Relaxed point defects in CuLi4NaSb2 (Cc)

Each is one defect in a periodic cell, named by the atoms that it adds and removes. Nearby atoms may have rearranged, and its site needn't be the most stable one. Unless it was free, the lattice is the bulk crystal's, which may come from another functional.

One Sb vacancy (Cu8Li32Na8Sb15, charge -1), relaxed in r2SCAN:
63
Lattice="9.7272 0 0.4249 -4.5676 -9.3684 6.4776 4.5676 -9.3684 -6.4776" pbc="T T T"
Na 4.586 -8.316 -4.625
Sb 7.216 -10.656 -4.512
Sb 12.05 -10.581 -4.419
Cu 6.373 -13.027 -3.531
Cu 11.288 -8.339 -3.339
Li 2.525 -13.031 -3.099
Li 4.753 -5.742 -3.076
Li 9.647 -10.402 -2.952
Li 4.962 -10.536 -2.824
Li 7.298 -8.35 -2.841
Li 9.756 -5.815 -2.615
Li 2.45 -6.773 -1.959
Li 7.373 -11.488 -1.806
Na 2.342 -10.416 -1.448
Sb 4.92 -12.807 -1.295
Sb 4.857 -8.086 -1.319
Sb 4.95 -3.469 -1.33
Sb 9.764 -8.151 -1.154
Na 7.172 -15.035 -1.111
Sb 9.815 -12.816 -1.112
Na 7.148 -5.847 -1.127
Sb 9.877 -3.343 -1.082
Cu 4.07 -15.079 -0.319
Cu 9.039 -10.431 -0.296
Cu 4.083 -5.67 -0.328
Cu 8.964 -0.996 -0.129
Li 2.43 -13.045 0.144
Li 0.193 -5.724 0.187
Li 2.514 -3.583 0.167
Li 0.203 -15.014 0.257
Li 7.364 -17.656 0.388
Li 2.582 -17.519 0.375
Li 2.58 -8.248 0.444
Li 5.04 -1.036 0.381
Li 4.984 -10.27 0.506
Li 7.204 -8.699 0.5
Li 7.524 -12.651 0.611
Li 7.542 -3.552 0.613
Li 0.138 -11.783 1.18
Li 0.214 -2.554 1.23
Li 5.063 -7.232 1.302
Li 5.055 -16.637 1.497
Sb 2.652 -15.262 1.946
Na -0.221 -8.494 1.854
Sb 2.616 -5.885 1.87
Na 4.858 -13.044 2.03
Sb 2.616 -10.699 1.964
Na 4.916 -3.665 2.039
Sb 7.508 -15.275 2.245
Sb 7.508 -5.991 2.153
Cu 1.678 -13.036 2.826
Cu 6.343 -8.287 3.015
Li 0.211 -5.748 3.368
Li -1.995 -13.104 3.516
Li 5.034 -10.32 3.573
Li 2.874 -8.281 3.573
Li 0.636 -10.497 3.816
Li 5.149 -5.91 3.793
Li -2.116 -6.804 4.387
Li 2.905 -11.712 4.608
Na -2.235 -10.332 4.954
Sb 0.351 -8.052 5.218
Sb 5.247 -8.1 5.457

One Na vacancy (Cu8Li32Na7Sb16, charge -1), relaxed in r2SCAN:
63
Lattice="9.7272 0 0.4249 -4.5676 -9.3684 6.4776 4.5676 -9.3684 -6.4776" pbc="T T T"
Li 4.758 -11.789 -4.618
Sb 7.275 -10.641 -4.534
Sb 11.956 -10.628 -4.443
Li 4.357 -8.678 -4.191
Cu 6.651 -13.014 -3.387
Cu 11.262 -8.407 -3.304
Li 4.82 -5.838 -3.119
Li 2.394 -13.091 -3.039
Li 7.319 -8.241 -2.962
Li 9.544 -10.512 -2.808
Li 9.795 -5.942 -2.642
Li 2.52 -6.816 -1.973
Li 6.656 -10.773 -1.872
Na 2.571 -10.451 -1.629
Sb 4.907 -12.842 -1.39
Sb 4.907 -3.521 -1.364
Sb 4.958 -8.126 -1.255
Na 7.188 -5.728 -1.159
Na 7.171 -15.168 -1.126
Sb 9.832 -8.226 -1.093
Sb 9.788 -12.833 -1.049
Sb 9.82 -3.451 -1.007
Cu 4.185 -15.073 -0.3
Cu 4.167 -5.745 -0.279
Cu 8.981 -10.479 -0.123
Cu 9.117 -1.089 0.045
Li 0.182 -15.221 0.202
Li 2.506 -13.005 0.155
Li 0.221 -5.785 0.18
Li 2.438 -3.64 0.248
Li 7.392 -12.737 0.293
Li 7.424 -17.752 0.396
Li 2.425 -17.62 0.422
Li 7.388 -8.365 0.373
Li 2.621 -8.294 0.385
Li 5.017 -1.056 0.356
Li 4.969 -10.44 0.452
Li 7.7 -3.611 0.719
Li 0.145 -12.105 1.268
Li 5.037 -16.78 1.44
Li 5.068 -7.365 1.487
Sb 2.681 -15.269 1.882
Na 0.026 -8.4 1.859
Sb 2.677 -5.931 1.911
Na 4.949 -13.054 2.05
Sb 2.647 -10.702 2.02
Na 4.954 -3.673 1.979
Sb 7.465 -10.641 2.069
Sb 7.553 -15.458 2.202
Sb 7.53 -6.04 2.205
Cu 1.878 -13.058 2.977
Cu 6.731 -8.404 3.177
Li -2.109 -13.083 3.412
Li 0.25 -5.728 3.385
Li 0.377 -10.6 3.638
Li 2.755 -8.347 3.631
Li 5.074 -10.478 3.656
Li 5.173 -5.897 3.839
Li -2.08 -6.761 4.523
Li 2.799 -11.476 4.837
Na -2.217 -10.468 5.091
Sb 0.33 -8.112 5.202
Sb 5.254 -8.215 5.37

One Li vacancy (Cu8Li31Na8Sb16, charge -1), relaxed in r2SCAN:
63
Lattice="9.7272 0 0.4249 -4.5676 -9.3684 6.4776 4.5676 -9.3684 -6.4776" pbc="T T T"
Na 4.595 -8.341 -4.63
Sb 7.194 -10.649 -4.479
Sb 11.998 -10.575 -4.452
Cu 6.42 -12.999 -3.519
Cu 11.266 -8.37 -3.314
Li 2.404 -13.033 -3.133
Li 4.808 -5.645 -3.125
Li 7.339 -8.306 -2.872
Li 4.954 -10.515 -2.848
Li 9.592 -10.451 -2.837
Li 9.728 -5.846 -2.645
Li 2.487 -6.757 -1.983
Li 7.313 -11.503 -1.548
Sb 4.788 -12.812 -1.445
Na 2.331 -10.46 -1.439
Sb 4.897 -3.4 -1.404
Sb 4.909 -8.057 -1.298
Na 7.149 -5.757 -1.159
Na 7.132 -14.94 -1.116
Sb 9.798 -12.829 -1.115
Sb 9.825 -8.196 -1.102
Sb 9.742 -3.406 -1.058
Cu 4.091 -15.029 -0.322
Cu 4.143 -5.64 -0.335
Cu 8.991 -1.049 -0.12
Cu 9.149 -10.495 0.036
Li 0.259 -15.166 0.109
Li 2.467 -3.577 0.146
Li 0.159 -5.771 0.153
Li 7.384 -17.662 0.343
Li 2.328 -12.935 0.272
Li 4.981 -10.381 0.328
Li 7.397 -8.374 0.341
Li 2.635 -17.584 0.37
Li 2.546 -8.22 0.359
Li 7.397 -3.428 0.4
Li 4.964 -0.981 0.421
Li 8.096 -12.967 0.94
Li 0.122 -2.668 1.29
Li 5.086 -16.608 1.438
Li 5.033 -7.318 1.397
Na 5.032 -13.008 1.841
Sb 2.676 -15.25 1.904
Sb 2.633 -5.864 1.85
Sb 2.707 -10.604 1.952
Sb 7.376 -10.619 1.992
Na 0.009 -8.486 2.04
Na 4.881 -3.637 2.013
Sb 7.491 -6.017 2.14
Sb 7.541 -15.373 2.214
Li 0.171 -11.53 2.426
Cu 2.131 -12.983 3.082
Cu 6.672 -8.371 3.106
Li 0.209 -5.722 3.343
Li -2.221 -13.065 3.478
Li 5.011 -10.495 3.63
Li 2.796 -8.196 3.564
Li 5.166 -5.902 3.793
Li -2.071 -6.765 4.432
Li 2.336 -10.873 4.695
Na -2.023 -10.371 4.859
Sb 0.381 -8.024 5.228
Sb 5.269 -8.188 5.344

One Cu vacancy (Cu7Li32Na8Sb16, charge -1), relaxed in r2SCAN:
63
Lattice="9.7272 0 0.4249 -4.5676 -9.3684 6.4776 4.5676 -9.3684 -6.4776" pbc="T T T"
Sb 7.212 -10.607 -4.567
Na 4.523 -8.519 -4.594
Sb 11.864 -10.612 -4.532
Cu 6.546 -12.92 -3.419
Cu 11.218 -8.392 -3.364
Li 2.371 -13.085 -3.12
Li 4.774 -5.784 -3.109
Li 7.402 -8.253 -2.921
Li 9.481 -10.519 -2.759
Li 9.78 -5.872 -2.624
Li 5.538 -10.467 -2.52
Li 2.486 -6.82 -2.015
Na 2.566 -10.408 -1.745
Sb 4.801 -12.784 -1.441
Sb 4.833 -3.488 -1.412
Sb 4.929 -8.069 -1.263
Na 7.151 -5.721 -1.207
Sb 9.829 -12.919 -1.09
Sb 9.849 -8.197 -1.109
Na 7.146 -14.903 -0.974
Sb 9.701 -3.423 -1.025
Li 7.375 -11.79 -0.672
Cu 4.057 -15.026 -0.358
Cu 4.089 -5.69 -0.3
Cu 8.94 -1.065 -0.111
Li 0.122 -10.551 0.049
Li 0.268 -15.305 0.06
Li 0.171 -5.766 0.124
Li 2.356 -12.939 0.171
Li 2.417 -3.611 0.194
Li 7.326 -17.699 0.299
Li 2.58 -17.546 0.338
Li 7.403 -8.427 0.336
Li 2.526 -8.233 0.346
Li 4.95 -1.012 0.289
Li 4.911 -10.363 0.437
Li 7.478 -3.582 0.583
Li -0.728 -12.997 1.173
Li 5.06 -16.61 1.392
Li 5.023 -7.319 1.439
Li 0.125 -2.54 1.458
Na 5.089 -13.064 1.817
Sb 2.635 -15.234 1.873
Sb 2.53 -10.634 1.915
Sb 2.615 -5.87 1.89
Sb 7.41 -10.673 2.044
Na -0.036 -8.234 1.986
Na 4.879 -3.633 2.012
Sb 7.472 -6.027 2.12
Sb 7.542 -15.41 2.204
Cu 1.748 -12.996 2.855
Cu 6.67 -8.405 3.111
Li 0.135 -10.797 3.284
Li 0.219 -5.649 3.367
Li -2.263 -13.067 3.518
Li 5.017 -10.499 3.582
Li 2.708 -8.262 3.606
Li 5.105 -5.899 3.795
Li -2.15 -6.727 4.409
Li 2.632 -11.384 4.694
Na -2.296 -10.419 5.031
Sb 0.294 -8.023 5.17
Sb 5.185 -8.213 5.305

One interstitial Sb atom (Cu8Li32Na8Sb17, charge +1), loosely relaxed in r2SCAN:
65
Lattice="9.7272 0 0.4249 -4.5676 -9.3684 6.4776 4.5676 -9.3684 -6.4776" pbc="T T T"
Na 4.564 -8.134 -4.759
Li 9.484 -7.675 -4.844
Sb 7.216 -10.62 -4.499
Sb 12.09 -10.558 -4.317
Cu 6.423 -13.005 -3.513
Cu 11.371 -8.346 -3.254
Li 2.5 -13.041 -3.053
Li 9.594 -10.277 -2.956
Li 4.833 -10.474 -2.911
Li 7.203 -8.282 -2.838
Li 4.903 -5.794 -2.823
Li 9.562 -5.685 -2.534
Li 2.346 -6.524 -1.937
Li 7.245 -11.307 -1.807
Na 2.284 -10.364 -1.427
Sb 4.928 -12.832 -1.332
Sb 4.801 -8.059 -1.295
Sb 4.924 -3.446 -1.272
Sb 9.729 -8.078 -1.184
Na 7.233 -15.103 -1.14
Sb 9.73 -12.65 -1.147
Na 7.135 -5.688 -1.058
Sb 9.803 -3.355 -1
Li 1.446 -15.226 -0.753
Cu 4.143 -15.132 -0.273
Cu 4.082 -5.665 -0.269
Cu 8.925 -10.284 -0.203
Cu 8.962 -1.017 -0.085
Li 0.128 -5.681 0.211
Li 2.478 -3.612 0.171
Li 2.609 -12.884 0.284
Li 7.287 -8.273 0.333
Li 2.53 -8.171 0.342
Li 7.314 -17.712 0.384
Li 2.634 -17.582 0.388
Li 4.98 -10.364 0.366
Li 5.061 -1.094 0.364
Li 7.314 -12.741 0.501
Li 7.488 -3.45 0.641
Sb -0.106 -14.242 1.028
Li 0.233 -11.556 1.134
Li 0.218 -2.57 1.276
Li 4.937 -7.305 1.394
Na 0.024 -8.319 1.792
Sb 2.572 -5.88 1.886
Sb 2.852 -15.247 2.02
Sb 2.641 -10.631 2.007
Sb 7.458 -10.514 2.03
Na 4.869 -3.63 2.028
Na 4.904 -12.92 2.128
Sb 7.081 -15.305 2.195
Sb 7.458 -5.994 2.196
Cu 1.488 -13.028 2.78
Cu 6.478 -8.392 2.983
Li -1.867 -12.94 3.225
Li 0.204 -5.709 3.449
Li 5.033 -10.421 3.645
Li 2.778 -8.311 3.621
Li 0.389 -10.512 3.702
Li 5.135 -5.926 3.708
Li -1.809 -7.418 4.115
Li 2.826 -11.734 4.563
Na -2.28 -10.466 5.095
Sb 5.223 -8.154 5.303
Sb 0.423 -8.113 5.264

One interstitial Sb atom (Cu8Li32Na8Sb17, charge +3), loosely relaxed in r2SCAN:
65
Lattice="9.7272 0 0.4249 -4.5676 -9.3684 6.4776 4.5676 -9.3684 -6.4776" pbc="T T T"
Li 9.4 -7.709 -5.031
Na 4.532 -8.334 -4.755
Sb 7.133 -10.629 -4.599
Sb 12 -10.577 -4.457
Cu 6.436 -13.037 -3.606
Cu 11.361 -8.363 -3.329
Li 4.758 -5.722 -3.152
Li 2.446 -12.968 -3.122
Li 9.583 -10.443 -3.023
Li 7.118 -8.292 -3.039
Li 9.36 -5.836 -3.037
Li 4.819 -10.537 -2.938
Sb 1.997 -6.303 -2.114
Li 7.274 -11.33 -1.879
Na 7.196 -15.09 -1.37
Sb 4.93 -12.865 -1.425
Na 2.239 -10.461 -1.429
Na 7.209 -5.701 -1.366
Sb 4.949 -3.489 -1.376
Sb 9.551 -8.255 -1.327
Sb 4.947 -8.088 -1.252
Sb 9.743 -12.771 -1.106
Sb 9.743 -3.382 -1.125
Cu 3.808 -5.689 -0.589
Cu 4.239 -15.105 -0.276
Cu 8.948 -10.468 -0.105
Cu 8.991 -1.005 -0.102
Li 0.17 -15.089 0.048
Li 2.496 -13.016 0.052
Li 2.469 -3.579 0.116
Li 7.236 -17.773 0.224
Li 2.465 -17.596 0.228
Li 4.996 -10.542 0.179
Li 2.549 -8.122 0.216
Li 0.196 -5.656 0.163
Li 4.946 -1.088 0.25
Li 7.376 -12.789 0.408
Li 7.295 -8.263 0.45
Li 7.424 -3.543 0.513
Li 5.437 -6.155 0.874
Li 0.184 -12.049 1.232
Li 0.13 -2.697 1.245
Sb 2.53 -15.258 1.75
Na 0.056 -8.339 1.797
Sb 2.71 -5.917 1.846
Sb 7.334 -15.366 1.93
Na 4.814 -12.91 1.934
Sb 2.629 -10.606 1.906
Li 4.612 -8.442 1.889
Sb 7.436 -10.54 2.022
Na 4.807 -3.508 2.052
Sb 7.637 -5.953 2.194
Cu 1.879 -13.004 2.907
Cu 6.792 -8.277 3.163
Li -2.159 -12.891 3.298
Li 0.254 -5.757 3.362
Li 0.302 -10.542 3.561
Li 5.079 -10.491 3.63
Li 2.572 -8.34 3.651
Li 5.202 -5.885 3.684
Li -2.113 -6.574 4.552
Li 2.724 -11.331 4.685
Na -2.27 -10.411 5.029
Sb 0.26 -8.107 5.142
Sb 5.154 -8.154 5.255

One interstitial Sb atom (Cu8Li32Na8Sb17, charge -1), loosely relaxed in r2SCAN:
65
Lattice="9.7272 0 0.4249 -4.5676 -9.3684 6.4776 4.5676 -9.3684 -6.4776" pbc="T T T"
Sb 11.771 -10.623 -4.62
Sb 7.167 -10.74 -4.523
Na 4.533 -8.61 -4.47
Cu 11.132 -8.472 -3.332
Li 4.752 -5.778 -3.099
Li 11.835 -13.003 -2.961
Li 7.453 -8.35 -2.883
Li 9.542 -10.562 -2.84
Li 9.809 -6.042 -2.525
Sb 4.415 -12.999 -2.059
Li 7.671 -12.397 -2.131
Li 5.811 -10.472 -2.132
Li 2.489 -7.004 -1.979
Na 2.656 -10.432 -1.81
Sb 4.858 -3.484 -1.38
Sb 4.929 -8.048 -1.223
Na 7.119 -5.73 -1.237
Sb 9.985 -12.871 -1.013
Sb 9.806 -8.403 -1.017
Sb 9.72 -3.463 -0.985
Na 7.006 -14.959 -0.842
Cu 3.982 -15.036 -0.438
Cu 8.304 -10.622 -0.402
Cu 4.04 -5.695 -0.408
Cu 8.962 -1.053 -0.085
Sb 6.152 -12.016 0.02
Li 2.371 -3.661 0.118
Li 0.291 -15.25 0.192
Li 2.548 -12.926 0.18
Li 0.146 -5.77 0.185
Li 7.318 -17.708 0.331
Li 4.904 -1.003 0.309
Li 2.555 -17.533 0.369
Li 2.587 -8.369 0.403
Li 7.339 -8.355 0.416
Li 0.539 -10.826 0.526
Li 7.471 -3.636 0.58
Li 5.008 -9.891 0.929
Li 8.318 -13.037 1.182
Li 5.071 -16.51 1.37
Li 5.071 -7.117 1.363
Li -0.022 -2.44 1.55
Sb 2.645 -5.994 1.828
Na 4.821 -3.701 1.816
Sb 2.665 -15.242 1.899
Na 0.013 -8.265 1.942
Sb 2.656 -10.633 2.111
Sb 7.449 -6.031 2.115
Sb 7.544 -15.528 2.324
Na 4.808 -13.065 2.364
Sb 7.707 -10.526 2.403
Cu 1.668 -3.835 2.641
Cu 1.723 -12.997 2.878
Cu 6.594 -8.328 3.117
Li 0.259 -5.951 3.323
Li -2.162 -13.082 3.557
Li 0.305 -10.577 3.583
Li 5.096 -10.441 3.741
Li 2.767 -8.271 3.689
Li 5.066 -5.883 3.843
Li -2.163 -6.642 4.401
Li 2.691 -11.471 4.791
Na -2.285 -10.416 5.146
Sb 0.301 -8.039 5.211
Sb 5.216 -8.168 5.404

One interstitial Sb atom (Cu8Li32Na8Sb17, charge -3), loosely relaxed in r2SCAN:
65
Lattice="9.7272 0 0.4249 -4.5676 -9.3684 6.4776 4.5676 -9.3684 -6.4776" pbc="T T T"
Na 4.515 -8.36 -4.656
Sb 7.158 -10.624 -4.48
Sb 12.037 -10.627 -4.381
Cu 6.337 -12.984 -3.545
Cu 11.124 -8.427 -3.502
Li 2.349 -13.067 -3.118
Li 4.672 -5.643 -2.963
Li 9.511 -10.414 -2.918
Li 7.287 -8.331 -2.864
Li 4.931 -10.477 -2.836
Li 9.8 -5.777 -2.671
Li 2.346 -4.381 -2.448
Li 2.525 -7.118 -2.217
Na 2.245 -10.337 -1.57
Sb 4.656 -12.839 -1.539
Li 7.138 -11.619 -1.479
Sb 4.93 -8.054 -1.33
Sb 9.739 -8.092 -1.281
Na 7.287 -5.807 -1.166
Sb 9.755 -12.743 -1.076
Na 7.072 -14.889 -1.031
Sb 5.189 -3.563 -0.959
Sb 9.801 -3.429 -0.977
Cu 3.558 -5.711 -0.551
Cu 3.961 -15.038 -0.365
Cu 8.85 -10.269 -0.385
Cu 8.675 -1.139 -0.273
Li 0.647 -5.809 -0.011
Li 0.286 -15.161 0.091
Li 2.404 -12.93 0.131
Li 4.801 -10.406 0.109
Li 7.284 -8.257 0.203
Li 2.518 -3.628 0.237
Li 7.276 -17.737 0.297
Li 2.58 -17.461 0.427
Li 2.711 -8.115 0.459
Li 5.064 -0.995 0.511
Li 7.496 -3.534 0.584
Li 0.465 -11.177 0.944
Li 5.159 -6.715 1.096
Li 0.161 -2.492 1.214
Li 8.357 -13.071 1.307
Li 4.975 -16.525 1.441
Sb 7.104 -10.547 1.457
Na 5.156 -13.043 1.684
Sb 2.593 -15.118 1.926
Sb 2.84 -10.581 1.97
Sb 7.466 -15.48 2.111
Na -0.191 -8.581 2.096
Sb 2.692 -5.859 2.061
Sb 7.558 -6.074 2.172
Na 4.857 -3.593 2.158
Cu 1.326 -12.895 2.583
Cu 6.475 -8.386 2.933
Sb -0.909 -11.705 3.137
Li 0.193 -5.755 3.313
Li 5.11 -10.522 3.6
Li 2.875 -8.208 3.616
Li 5.137 -5.928 3.827
Li 3.034 -12.332 4.201
Li 1.156 -10.437 4.196
Li -2.102 -6.967 4.343
Na -2.322 -10.377 5.305
Sb 5.224 -8.233 5.337
Sb 0.311 -8.017 5.292

One interstitial Na atom (Cu8Li32Na9Sb16, charge +1), relaxed in r2SCAN:
65
Lattice="9.7272 0 0.4249 -4.5676 -9.3684 6.4776 4.5676 -9.3684 -6.4776" pbc="T T T"
Sb 7.175 -10.698 -4.551
Na 4.544 -8.34 -4.622
Sb 11.977 -10.561 -4.439
Cu 6.31 -13.098 -3.64
Cu 11.251 -8.33 -3.302
Li 2.38 -12.996 -3.101
Li 4.818 -5.844 -2.971
Li 9.604 -10.416 -2.884
Li 5.075 -10.531 -2.824
Li 7.308 -8.401 -2.811
Li 9.715 -5.922 -2.613
Li 7.385 -11.743 -2.01
Li 2.456 -6.742 -1.923
Na 2.524 -10.372 -1.677
Sb 4.899 -12.837 -1.373
Sb 4.891 -3.483 -1.352
Na 7.119 -15.114 -1.186
Sb 4.907 -8.097 -1.239
Na 7.157 -5.763 -1.141
Sb 9.762 -12.713 -1.013
Sb 9.818 -8.235 -1.032
Sb 9.675 -3.405 -1.034
Cu 4.109 -15.056 -0.289
Cu 8.507 -10.401 -0.28
Cu 4.134 -5.715 -0.262
Cu 9.006 -0.991 -0.061
Li 0.148 -15.233 0.057
Li 2.427 -3.681 0.145
Li 2.498 -12.949 0.194
Li 0.109 -5.707 0.191
Li 7.33 -17.677 0.359
Li 2.581 -17.601 0.388
Li 5.118 -10.42 0.356
Li 2.621 -8.272 0.403
Li 4.974 -1.047 0.367
Li 7.319 -12.811 0.479
Li 0.696 -10.507 0.456
Li 7.314 -8.244 0.456
Li 7.387 -3.544 0.576
Li 0.088 -2.614 1.272
Li 5.027 -16.684 1.454
Li 4.979 -7.373 1.533
Na -0.127 -12.917 1.726
Sb 2.599 -15.279 1.882
Sb 2.569 -5.942 1.866
Na -0.059 -8.151 1.984
Na 4.834 -3.664 2.017
Na 4.91 -13.058 2.058
Sb 2.737 -10.684 2.051
Sb 7.499 -10.556 2.121
Sb 7.485 -15.333 2.215
Sb 7.434 -5.956 2.205
Cu 2.106 -13.061 3.152
Cu 6.685 -8.337 3.174
Li 0.137 -5.702 3.423
Li -2.312 -13.065 3.549
Li 0.333 -10.555 3.57
Li 5.069 -10.433 3.638
Li 2.73 -8.304 3.628
Li 5.156 -5.843 3.843
Li -2.12 -6.744 4.515
Li 2.684 -11.256 4.854
Na -2.262 -10.425 5.082
Sb 0.311 -8.079 5.215
Sb 5.206 -8.155 5.344

One interstitial Li atom (Cu8Li33Na8Sb16, charge +1), relaxed in r2SCAN:
65
Lattice="9.7272 0 0.4249 -4.5676 -9.3684 6.4776 4.5676 -9.3684 -6.4776" pbc="T T T"
Na 4.612 -8.367 -4.649
Sb 7.219 -10.715 -4.534
Sb 12.032 -10.583 -4.413
Cu 6.369 -13.111 -3.61
Cu 11.328 -8.337 -3.294
Li 2.411 -13.027 -3.07
Li 4.829 -5.858 -2.994
Li 5.027 -10.558 -2.851
Li 9.637 -10.409 -2.9
Li 7.322 -8.411 -2.809
Li 9.799 -5.898 -2.604
Li 7.385 -11.687 -1.959
Li 2.498 -6.725 -1.902
Na 2.477 -10.401 -1.595
Sb 4.924 -12.86 -1.36
Sb 4.904 -3.51 -1.383
Na 7.151 -15.135 -1.182
Sb 4.937 -8.118 -1.241
Na 7.197 -5.748 -1.202
Sb 9.841 -8.205 -1.075
Sb 9.773 -12.747 -0.954
Sb 9.74 -3.427 -1.031
Cu 4.13 -15.078 -0.287
Cu 8.64 -10.353 -0.3
Cu 4.197 -5.739 -0.257
Cu 9.027 -1.029 -0.063
Li 0.194 -15.259 0.051
Li 2.474 -3.704 0.143
Li 2.489 -12.988 0.202
Li 0.138 -5.73 0.188
Li 5.161 -10.449 0.34
Li 7.371 -17.706 0.361
Li 2.636 -17.616 0.386
Li 2.623 -8.297 0.392
Li 7.35 -8.251 0.439
Li 5.025 -1.068 0.354
Li 7.344 -12.83 0.49
Li 7.446 -3.57 0.595
Li 0.638 -10.806 0.665
Li 0.149 -2.653 1.271
Li 5.077 -16.68 1.474
Li 4.999 -7.435 1.547
Li -0.247 -13.137 1.657
Sb 2.598 -15.279 1.865
Sb 2.619 -5.953 1.868
Sb 2.811 -10.676 2.047
Na 0.013 -8.189 1.961
Na 4.863 -3.682 2.03
Na 4.893 -13.082 2.069
Sb 7.6 -10.609 2.109
Sb 7.546 -15.328 2.209
Sb 7.465 -5.984 2.205
Cu 1.913 -13.015 2.967
Cu 6.756 -8.381 3.175
Li 0.18 -5.727 3.42
Li -2.242 -13.036 3.511
Li 0.358 -10.626 3.54
Li 5.145 -10.464 3.641
Li 2.76 -8.329 3.651
Li 5.178 -5.877 3.836
Li -2.089 -6.76 4.518
Li 2.752 -11.381 4.787
Na -2.224 -10.45 5.108
Sb 0.346 -8.099 5.22
Sb 5.244 -8.191 5.336

One interstitial Cu atom (Cu9Li32Na8Sb16, charge +1), relaxed in r2SCAN:
65
Lattice="9.7272 0 0.4249 -4.5676 -9.3684 6.4776 4.5676 -9.3684 -6.4776" pbc="T T T"
Na 4.629 -8.325 -4.678
Sb 7.244 -10.648 -4.537
Sb 12.064 -10.554 -4.412
Cu 6.447 -13.011 -3.559
Cu 11.362 -8.297 -3.332
Li 2.46 -12.994 -3.069
Li 4.864 -5.849 -3.011
Li 4.952 -10.524 -2.89
Li 9.657 -10.329 -2.925
Li 7.317 -8.307 -2.866
Li 9.783 -5.799 -2.684
Li 2.503 -6.65 -1.963
Li 7.376 -11.411 -1.853
Na 2.383 -10.348 -1.496
Sb 4.96 -12.814 -1.366
Sb 4.906 -3.466 -1.435
Sb 4.932 -8.076 -1.268
Na 7.169 -15.1 -1.202
Sb 9.817 -8.065 -1.187
Na 7.214 -5.689 -1.223
Sb 9.754 -3.376 -1.053
Sb 9.804 -12.696 -0.951
Cu 4.157 -15.056 -0.319
Cu 4.205 -5.687 -0.287
Cu 8.949 -10.235 -0.198
Cu 9.027 -0.994 -0.085
Li 0.242 -15.222 0.016
Li 2.516 -12.977 0.14
Li 2.511 -3.631 0.139
Li 0.169 -5.688 0.154
Li 7.38 -17.68 0.332
Li 5.15 -10.402 0.296
Li 2.622 -8.178 0.342
Li 5.049 -1.028 0.321
Li 2.662 -17.565 0.359
Li 7.365 -8.25 0.372
Li 7.367 -12.819 0.452
Li 7.484 -3.527 0.59
Cu 0.706 -11.264 0.873
Li 0.202 -2.615 1.254
Li 5.083 -16.67 1.464
Li 5.034 -7.361 1.506
Li -0.347 -13.207 1.712
Sb 2.617 -15.226 1.839
Na 0.051 -8.257 1.834
Sb 2.657 -5.871 1.865
Na 4.904 -13.01 2.003
Sb 2.823 -10.578 2
Na 4.91 -3.602 2.023
Sb 7.638 -10.603 2.07
Sb 7.552 -15.297 2.161
Sb 7.504 -5.961 2.179
Cu 1.843 -12.932 2.831
Cu 6.789 -8.372 3.127
Li 0.224 -5.7 3.372
Li -2.258 -13 3.505
Li 0.346 -10.605 3.459
Li 5.174 -10.44 3.64
Li 2.763 -8.263 3.629
Li 5.221 -5.85 3.808
Li -2.048 -6.758 4.466
Li 2.757 -11.381 4.727
Na -2.19 -10.395 5.081
Sb 0.368 -8.069 5.183
Sb 5.256 -8.158 5.292

Sb in place of one Na atom (Cu8Li32Na7Sb17, charge +2), relaxed in r2SCAN:
64
Lattice="9.7272 0 0.4249 -4.5676 -9.3684 6.4776 4.5676 -9.3684 -6.4776" pbc="T T T"
Sb 4.347 -8.315 -4.579
Sb 7.224 -10.687 -4.529
Sb 12.066 -10.612 -4.403
Cu 6.473 -13.049 -3.524
Cu 11.384 -8.353 -3.263
Li 4.809 -5.706 -3.078
Li 2.47 -13.052 -3.03
Li 4.939 -10.584 -2.892
Li 9.625 -10.394 -2.863
Li 7.264 -8.318 -2.921
Li 9.714 -5.861 -2.673
Li 2.397 -6.581 -1.876
Li 7.346 -11.388 -1.772
Sb 4.954 -12.854 -1.354
Na 2.307 -10.452 -1.379
Sb 4.835 -8.074 -1.322
Sb 4.968 -3.458 -1.333
Na 7.174 -15.112 -1.236
Sb 9.792 -8.152 -1.164
Na 7.187 -5.758 -1.222
Sb 9.783 -12.755 -1.068
Sb 9.796 -3.382 -1.066
Cu 4.184 -15.077 -0.27
Cu 4.202 -5.704 -0.296
Cu 9.023 -10.382 -0.095
Cu 9.109 -0.994 -0.024
Li 0.162 -5.742 0.149
Li 2.511 -3.63 0.113
Li 7.295 -17.735 0.246
Li 0.214 -15.094 0.164
Li 2.52 -12.999 0.162
Li 5.024 -10.443 0.327
Li 7.364 -8.329 0.327
Li 2.545 -8.235 0.348
Li 4.958 -1.036 0.312
Li 2.473 -17.554 0.423
Li 7.476 -12.866 0.501
Li 7.498 -3.594 0.522
Li 0.205 -11.994 1.249
Li 0.203 -2.792 1.284
Li 5 -16.82 1.509
Li 5.011 -7.374 1.547
Na 0.016 -8.34 1.822
Sb 2.629 -5.898 1.829
Sb 2.708 -15.212 1.915
Sb 2.648 -10.636 1.969
Na 4.885 -3.672 2.023
Na 4.89 -12.921 2.068
Sb 7.476 -10.597 2.056
Sb 7.517 -15.371 2.189
Sb 7.5 -5.992 2.175
Cu 1.894 -13 2.959
Cu 6.775 -8.353 3.136
Li -2.069 -12.958 3.421
Li 0.21 -5.739 3.375
Li 0.347 -10.538 3.601
Li 5.071 -10.384 3.589
Li 2.686 -8.307 3.577
Li 5.204 -5.811 3.836
Li -2.072 -6.726 4.513
Li 2.796 -11.354 4.736
Na -2.227 -10.38 5.052
Sb 0.319 -8.083 5.212
Sb 5.226 -8.125 5.323
